Relaxed structures: RuAl(110) on YF3(001) (β-YF3 structure)

The metal film is strained to fit the substrate, and the learned potential PET-MAD placed it. DFT then relaxed the substrate's upper half and the film's two nearest planes, with the rest of the film rigid.

The substrate's slab alone (48 F and 16 Y atoms), relaxed in r2SCAN+rVV10:
64
Lattice="6.3644 6.8384 0 -6.3644 6.8384 0 0 0 27.6476" pbc="T T F"
F 2.521 3.185 5.501
F -3.842 7.071 5.5
F 2.522 7.071 5.5
F 2.521 10.023 5.501
F 0.271 5.128 6.167
F 0.271 11.967 6.167
Y -2.383 8.547 6.3
Y 3.981 8.547 6.3
Y -3.988 5.128 6.665
Y 2.376 5.128 6.665
F -0.283 1.709 6.825
F -0.283 8.548 6.825
F -2.026 3.858 6.897
F -2.026 6.398 6.897
F 4.338 6.398 6.897
F -2.026 10.697 6.897
F 1.156 3.779 8.04
F -5.208 6.478 8.039
F 1.156 6.478 8.039
F 1.156 10.618 8.04
Y -0.738 5.129 8.245
F -3.347 8.548 8.199
F 3.018 8.548 8.199
Y -0.738 11.967 8.245
Y 0.832 1.71 8.853
Y 0.832 8.548 8.853
F -3.043 5.129 8.955
F 3.321 5.129 8.955
F -1.056 2.987 9.094
F -1.056 7.271 9.094
F 5.308 7.271 9.094
F -1.056 9.825 9.094
F 2.146 2.99 10.251
F -4.218 7.268 10.251
F 2.146 7.268 10.251
F 2.146 9.828 10.251
F 0.238 5.129 10.382
F 0.238 11.968 10.382
Y -2.376 8.548 10.508
Y 3.988 8.548 10.508
F -0.163 1.709 11.141
Y -3.9 5.129 11.101
Y 2.464 5.129 11.101
F -0.163 8.548 11.141
F -1.998 3.786 11.297
F -1.998 6.471 11.297
F 4.366 6.471 11.297
F -1.998 10.625 11.297
F 1.178 3.856 12.462
F -5.186 6.401 12.461
F 1.178 6.401 12.461
F -3.46 8.548 12.525
F 2.905 8.548 12.525
F 1.178 10.694 12.462
Y -0.783 5.128 12.679
Y -0.783 11.967 12.679
Y 0.797 1.709 13.042
Y 0.797 8.548 13.042
F -2.886 5.129 13.181
F 3.479 5.129 13.181
F -0.657 3.185 13.842
F -0.656 7.071 13.842
F 5.708 7.071 13.842
F -0.657 10.024 13.842

The strained film alone (28 Al and 28 Ru atoms), relaxed in r2SCAN+rVV10:
56
Lattice="6.3644 6.8384 0 -6.3644 6.8384 0 0 0 27.6476" pbc="T T F"
Al -0.565 0.818 16.104
Ru 1.708 2.284 16.116
Ru -1.02 3.261 16.116
Ru -3.747 4.238 16.116
Al 1.253 4.726 16.104
Al -1.474 5.703 16.104
Ru 3.526 6.191 16.116
Al -4.202 6.68 16.104
Ru 0.799 7.168 16.116
Ru -1.929 8.145 16.116
Al 3.071 8.634 16.104
Al 0.344 9.611 16.104
Al -2.384 10.588 16.104
Ru -0.111 12.053 16.116
Al 0.343 2.772 18.222
Al -2.384 3.748 18.222
Ru 2.617 4.237 18.216
Ru -0.111 5.214 18.216
Al 4.889 5.702 18.222
Ru -2.839 6.191 18.216
Al 2.162 6.679 18.222
Ru -5.566 7.168 18.216
Al -0.566 7.656 18.222
Ru 4.435 8.145 18.216
Al -3.293 8.633 18.222
Ru 1.707 9.121 18.216
Ru -1.02 10.098 18.216
Al 1.253 11.564 18.222
Al -0.566 0.818 20.312
Ru 1.707 2.283 20.312
Ru -1.02 3.26 20.312
Ru -3.748 4.237 20.312
Al 1.253 4.726 20.312
Al -1.475 5.702 20.312
Ru 3.526 6.191 20.312
Al -4.202 6.679 20.312
Ru 0.798 7.168 20.312
Ru -1.929 8.145 20.312
Al 3.071 8.633 20.312
Al 0.344 9.61 20.312
Al -2.384 10.587 20.312
Ru -0.111 12.052 20.312
Al 0.344 2.772 22.417
Al -2.384 3.749 22.417
Ru 2.617 4.237 22.418
Ru -0.111 5.214 22.418
Al 4.89 5.702 22.417
Ru -2.838 6.191 22.418
Al 2.162 6.679 22.417
Ru -5.566 7.168 22.418
Al -0.566 7.656 22.417
Ru 4.435 8.145 22.418
Al -3.293 8.633 22.417
Ru 1.708 9.122 22.418
Ru -1.02 10.099 22.418
Al 1.253 11.564 22.417
